Relaxed surfaces of Cu2ZnSiS4 (Pmn21)

Miller indices refer to the conventional cell with roughly a = 7.4 Å, b = 6.4 Å, c = 6.1 Å. A slab's termination, or an adsorbate's site, needn't be the most stable one. Unless it was free, the lattice is the bulk crystal's, which may come from another functional.

A (010) slab (8 Cu, 16 S, 4 Si and 4 Zn atoms), relaxed in r2SCAN:
32
Lattice="6.1162 0 0 0 7.311 0 0 0 24.832" pbc="T T F"
S 3.799 1.733 6.982
S 3.799 5.578 6.982
Cu 5.9 1.82 7.62
Cu 5.9 5.491 7.62
S 0.99 0 8.003
Si 3.161 0 8.061
Zn 3.197 3.655 8.186
S 0.816 3.655 8.324
S 3.822 0 10.113
Zn 0.051 0 10.162
Si 0.066 3.655 10.338
S 4.039 3.655 10.363
Cu 3.063 1.808 11.297
Cu 3.063 5.503 11.297
S 0.791 1.912 11.365
S 0.791 5.399 11.365
S 3.849 1.744 13.467
Cu 0.005 1.847 13.535
Cu 0.005 5.464 13.535
S 3.849 5.567 13.467
S 0.981 0 14.469
Si 3.124 0 14.494
S 0.764 3.655 14.719
Zn 3.109 3.655 14.67
S 3.875 0 16.508
Zn 0.139 0 16.646
Si 0.103 3.655 16.771
S 4.048 3.655 16.829
Cu 2.841 1.836 17.212
Cu 2.841 5.475 17.212
S 0.741 1.923 17.85
S 0.741 5.388 17.85

A (120) slab (16 Cu, 32 S, 8 Si and 8 Zn atoms), relaxed in r2SCAN:
64
Lattice="6.1162 0 0 0 15.9652 0 0 0 26.8125" pbc="T T F"
S 3.847 0.616 7.067
S 0.773 3.111 7.315
Cu 5.956 1.106 7.565
Zn 2.886 2.507 7.879
S 3.816 13.406 8.458
S 0.993 15.45 8.595
Si 3.167 15.409 8.725
Cu 5.921 13.645 9.067
Si 0.111 3.879 9.209
S 4.048 3.952 9.179
S 0.725 5.863 9.424
Cu 2.837 5.639 9.955
S 3.817 9.956 9.957
Zn 3.188 12.168 10.346
Cu 5.921 10.244 10.546
S 0.812 12.231 10.46
Zn 0.046 0.369 10.581
S 3.806 0.375 10.565
S 0.774 2.6 10.844
Cu 3.057 2.572 10.751
Cu 0.065 6.642 11.452
S 3.911 6.853 11.463
S 1.007 8.737 11.63
Si 3.155 8.866 11.665
Si 0.067 13.07 12.296
S 4.039 13.09 12.311
Cu 3.067 15.158 12.379
S 0.792 15.084 12.467
S 3.847 3.286 12.856
Cu 0.007 3.389 12.868
S 0.792 5.506 13.291
Zn 3.135 5.537 13.255
S 3.85 9.685 13.521
Zn 0.077 9.654 13.557
Cu 3.065 11.802 13.944
S 0.789 11.905 13.956
S 3.85 0.107 14.346
Cu 0.009 0.033 14.433
S 0.981 2.101 14.502
Si 3.125 2.121 14.517
Si 0.097 6.325 15.148
S 4.065 6.454 15.183
S 0.852 8.338 15.35
Cu 3.123 8.549 15.36
S 3.832 12.591 15.968
Cu 6.115 12.619 16.062
S 0.748 14.816 16.248
Zn 3.104 14.822 16.232
Cu 2.863 4.947 16.266
S 3.87 2.96 16.353
Zn 0.13 3.023 16.467
S 0.759 5.235 16.856
Cu 5.895 9.552 16.857
S 3.783 9.328 17.388
S 0.99 11.239 17.634
Si 3.169 11.312 17.604
Cu 2.863 1.545 17.746
Si 0.109 15.747 18.087
S 4.051 15.706 18.218
S 0.758 1.784 18.354
Zn 5.944 12.683 18.934
Cu 2.898 14.085 19.247
S 3.832 12.08 19.497
S 0.789 14.575 19.745

A (110) slab (12 Cu, 24 S, 6 Si and 6 Zn atoms), relaxed in r2SCAN:
48
Lattice="6.1162 0 0 0 9.723 0 0 0 27.6519" pbc="T T F"
S 0.755 2.236 6.985
S 3.85 9.532 7.494
Zn 2.877 1.853 7.672
Cu 5.97 0.387 7.863
S 0.716 5.512 8.155
S 4.042 3.612 8.491
Si 0.103 3.553 8.551
Cu 2.819 5.439 8.758
S 0.991 8.909 9.363
Si 3.144 8.976 9.432
Cu 0.068 6.858 9.866
S 3.905 7.022 9.862
Cu 3.052 2.806 10.422
S 0.772 2.852 10.499
Zn 0.053 0.641 10.934
S 3.816 0.662 10.909
Zn 3.122 6.324 11.975
S 0.784 6.356 11.982
S 3.843 4.091 12.233
Cu 6.115 4.204 12.19
Cu 3.066 0.04 12.976
S 0.793 9.695 13.079
Si 0.068 7.71 13.474
S 4.039 7.766 13.532
S 0.981 3.434 14.12
Si 3.127 3.49 14.178
S 3.851 1.505 14.572
Cu 0.008 1.437 14.675
S 0.785 7.109 15.419
Cu 3.057 6.996 15.461
S 3.842 4.845 15.67
Zn 0.064 4.876 15.677
S 0.758 0.815 16.743
Zn 3.111 0.836 16.718
S 3.83 8.348 17.153
Cu 6.11 8.394 17.23
S 0.847 4.179 17.79
Cu 3.126 4.342 17.786
Si 0.086 2.224 18.22
S 4.049 2.291 18.289
Cu 5.878 5.761 18.894
Si 3.162 7.647 19.1
S 0.984 7.588 19.161
S 3.774 5.688 19.496
Cu 2.912 1.09 19.789
Zn 5.935 9.347 19.98
S 0.792 1.668 20.158
S 3.813 8.964 20.666
